Relaxed crystal structures

CaFe5O8 (I-4m2), relaxed in r2SCAN+U:
{"group": "I-4m2", "cell": {"a": 6.081, "c": 8.786}, "sites": [["Ca", "2a", 0, 0, 0], ["Fe", "2c", 0, 0.5, 0.25], ["Fe", "8i", 0.2506, 0, 0.374], ["O", "8i", 0.2316, 0, 0.6111], ["O", "8i", 0.2829, 0, 0.145]]}

CaFe11O16 (C222), relaxed in r2SCAN+U:
{"group": "C222", "cell": {"a": 8.469, "b": 8.589, "c": 8.671}, "sites": [["Ca", "2a", 0, 0, 0], ["Fe", "2c", 0.5, 0, 0.5], ["Fe", "4k", 0.25, 0.25, 0.2515], ["Fe", "8l", 0.123, 0.3759, 0.8692], ["Fe", "8l", 0.1268, 0.1259, 0.6206], ["O", "8l", 0.1162, 0.1136, 0.3872], ["O", "8l", 0.1176, 0.3848, 0.1106], ["O", "8l", 0.1319, 0.3636, 0.632], ["O", "8l", 0.1416, 0.143, 0.8501]]}

CaFe11O16 (P1), relaxed in r2SCAN+U:
{"group": "P1", "cell": {"a": 6.039, "b": 6.067, "c": 8.515, "alpha": 90.12, "beta": 89.96, "gamma": 90.08}, "sites": [["Ca", "1a", 0, 0, 0], ["Fe", "1a", 0.4973, 0.5, 0.502], ["Fe", "1a", -0.0109, 0.5014, 0.2495], ["Fe", "1a", 0.4951, -0.0047, 0.7458], ["Fe", "1a", 0.2521, -0.0009, 0.3823], ["Fe", "1a", 0.7347, 0.003, 0.3784], ["Fe", "1a", -0.0046, 0.2557, 0.6144], ["Fe", "1a", -0.004, 0.7426, 0.6179], ["Fe", "1a", 0.2456, 0.4965, 0.87], ["Fe", "1a", 0.7451, 0.4979, 0.867], ["Fe", "1a", 0.4974, 0.2505, 0.131], ["Fe", "1a", 0.4934, 0.7499, 0.1333], ["O", "1a", 0.2349, 0.9868, 0.6226], ["O", "1a", 0.7538, 0.9862, 0.6179], ["O", "1a", 0.9838, 0.2419, 0.3752], ["O", "1a", 0.9859, 0.7526, 0.3841], ["O", "1a", 0.2458, 0.5121, 0.1132], ["O", "1a", 0.7337, 0.4996, 0.1111], ["O", "1a", 0.495, 0.2649, 0.8676], ["O", "1a", 0.4951, 0.7382, 0.884], ["O", "1a", 0.2415, 0.5128, 0.6288], ["O", "1a", 0.7487, 0.5126, 0.6315], ["O", "1a", 0.5075, 0.2403, 0.3856], ["O", "1a", 0.5053, 0.7462, 0.3694], ["O", "1a", 0.2859, 0.9959, 0.1492], ["O", "1a", 0.7173, 0.9821, 0.1518], ["O", "1a", -0.005, 0.2886, 0.851], ["O", "1a", -0.0054, 0.7123, 0.8492]]}

CaFe11O16 (Cm), relaxed in r2SCAN+U:
{"group": "Cm", "cell": {"a": 10.598, "b": 6.009, "c": 10.601, "beta": 110.78}, "sites": [["Ca", "2a", 0, 0, 0], ["Fe", "2a", 0.0612, 0, 0.6875], ["Fe", "2a", 0.1241, 0, 0.3783], ["Fe", "2a", 0.3144, 0, 0.9454], ["Fe", "2a", 0.4995, 0, 0.5057], ["Fe", "2a", 0.5649, 0, 0.1971], ["Fe", "2a", 0.627, 0, 0.8813], ["Fe", "2a", 0.8129, 0, 0.4434], ["Fe", "4b", 0.3103, 0.2483, 0.6894], ["Fe", "4b", 0.3166, 0.2489, 0.1973], ["O", "2a", 0.1892, 0, 0.5845], ["O", "2a", 0.2164, 0, 0.0784], ["O", "2a", 0.422, 0, 0.816], ["O", "2a", 0.4399, 0, 0.3078], ["O", "2a", 0.6913, 0, 0.085], ["O", "2a", 0.7038, 0, 0.5667], ["O", "2a", 0.9235, 0, 0.3173], ["O", "2a", 0.9286, 0, 0.7824], ["O", "4b", 0.1962, 0.2298, 0.8117], ["O", "4b", 0.197, 0.2675, 0.3122], ["O", "4b", 0.4309, 0.2189, 0.0821], ["O", "4b", 0.4305, 0.2687, 0.5725]]}

CaFe11O16 (Pm), relaxed in r2SCAN+U:
{"group": "Pm", "cell": {"a": 6.014, "b": 6.031, "c": 8.661, "beta": 90.18}, "sites": [["Ca", "1a", 0, 0, 0], ["Fe", "1b", 0.5014, 0.5, 0.4993], ["Fe", "1b", 0.0003, 0.5, 0.2536], ["Fe", "1a", 0.4947, 0, 0.7511], ["Fe", "1a", 0.2493, 0, 0.3801], ["Fe", "1a", 0.7482, 0, 0.3816], ["Fe", "2c", -0.0016, 0.2491, 0.6193], ["Fe", "1b", 0.2527, 0.5, 0.8718], ["Fe", "1b", 0.7464, 0.5, 0.8722], ["Fe", "2c", 0.5, 0.2527, 0.1325], ["O", "1a", 0.2237, 0, 0.6187], ["O", "1a", 0.7654, 0, 0.6154], ["O", "2c", 0.9868, 0.2379, 0.393], ["O", "1b", 0.2648, 0.5, 0.1107], ["O", "1b", 0.7338, 0.5, 0.1087], ["O", "2c", 0.4993, 0.2677, 0.8906], ["O", "1b", 0.2421, 0.5, 0.6276], ["O", "1b", 0.7544, 0.5, 0.6317], ["O", "2c", 0.5067, 0.25, 0.3697], ["O", "1a", 0.289, 0, 0.1483], ["O", "1a", 0.7164, 0, 0.1535], ["O", "2c", -0.0002, 0.2864, 0.8483]]}
